Relaxed point defects in LiCrO2 (R-3m)

Each is one defect in a periodic cell, named by the atoms that it adds and removes. Nearby atoms may have rearranged, and its site needn't be the most stable one. Unless it was free, the lattice is the bulk crystal's, which may come from another functional.

One O vacancy (Cr28Li28O55), relaxed in r2SCAN+U:
111
Lattice="-7.224 5.8776 4.7922 -2.8895 -3.3614 9.5881 17.3381 -5.0387 0.0016" pbc="T T T"
O 13.027 -4.209 1.313
O 15.913 -4.205 1.298
O 5.762 -1.685 1.315
O 8.653 -1.688 1.311
Cr 8.689 -3.358 2.4
Cr 11.584 -3.36 2.4
Cr 14.472 -3.359 2.399
Cr 1.367 -0.811 2.407
Cr 4.298 -0.842 2.397
Cr 7.202 -0.84 2.399
Cr 0.013 1.64 2.381
O 14.456 -5.021 3.495
O 4.351 -2.512 3.492
O 7.243 -2.514 3.487
O 10.132 -2.516 3.486
O 13.025 -2.515 3.486
O 2.856 0.016 3.499
O 5.76 0.007 3.488
O 8.653 0.008 3.485
O -1.42 2.499 3.49
Li 7.223 -4.203 4.801
Li 10.109 -4.198 4.798
Li 12.978 -4.196 4.8
Li 0.007 -1.828 4.832
Li 2.875 -1.667 4.787
Li 5.776 -1.683 4.799
Li 8.669 -1.68 4.8
Li 11.565 -1.668 4.81
Li 4.356 0.835 4.791
Li 7.221 0.833 4.787
Li -1.573 0.916 4.844
Li 1.573 0.914 4.828
Li 0.002 3.34 4.79
Li -2.916 3.39 4.807
O 12.987 -5.884 6.105
O 2.913 -3.373 6.112
O 5.804 -3.371 6.114
O 8.687 -3.368 6.106
O 11.575 -3.364 6.105
O 7.204 -0.86 6.105
O -1.458 -0.844 6.092
O 1.431 -0.849 6.095
O 4.326 -0.848 6.112
O 10.089 -0.849 6.087
O -2.879 1.675 6.112
O 0.017 1.669 6.09
O 2.913 1.672 6.107
O -4.323 4.177 6.083
Cr 8.65 -5.04 7.194
Cr 11.538 -5.038 7.193
Cr -1.424 -2.52 7.193
Cr 1.473 -2.523 7.196
Cr 4.362 -2.525 7.197
Cr 7.254 -2.517 7.199
Cr 10.134 -2.514 7.192
Cr -2.912 -0.001 7.195
Cr -0.019 -0.002 7.182
Cr 2.875 -0.005 7.196
Cr 5.774 -0.004 7.196
Cr 8.678 0.025 7.171
Cr -4.322 2.532 7.195
Cr -1.424 2.522 7.195
O 11.577 -6.713 8.28
O 4.32 -4.199 8.288
O 7.212 -4.197 8.29
O 10.098 -4.192 8.283
O -2.87 -1.674 8.277
O 0.021 -1.673 8.275
O 2.911 -1.676 8.283
O 5.804 -1.674 8.287
O 8.703 -1.659 8.289
O -4.353 0.846 8.282
O -1.459 0.844 8.276
O 1.428 0.844 8.276
O 4.324 0.844 8.282
O -5.777 3.374 8.288
Li 7.234 -5.864 9.586
Li 10.119 -5.884 9.587
Li -0.005 -3.37 9.602
Li 2.891 -3.366 9.595
Li 5.779 -3.362 9.591
Li 8.661 -3.379 9.588
Li -4.329 -0.835 9.585
Li -1.443 -0.842 9.594
Li 1.442 -0.844 9.591
Li 4.339 -0.843 9.592
Li 7.244 -0.834 9.582
Li -5.765 1.659 9.587
Li -2.885 1.679 9.592
O 8.655 -5.049 10.899
O -1.428 -2.525 10.884
O 1.461 -2.53 10.897
O 4.353 -2.529 10.897
O 7.245 -2.53 10.898
O -5.791 -0.01 10.898
O -2.896 0 10.894
O -0.016 -0.009 10.9
O 2.873 -0.009 10.896
O -7.202 2.506 10.899
Cr 7.205 -4.202 11.987
Cr 0.017 -1.687 11.986
Cr 2.909 -1.684 11.985
Cr 5.801 -1.681 11.984
Cr -7.241 0.835 11.986
Cr -4.346 0.828 11.991
Cr -1.464 0.829 11.991
O -1.43 -0.857 13.081
O 1.463 -0.837 13.075
O -8.684 1.684 13.071
O -5.791 1.679 13.073
Li -10.106 2.511 14.372
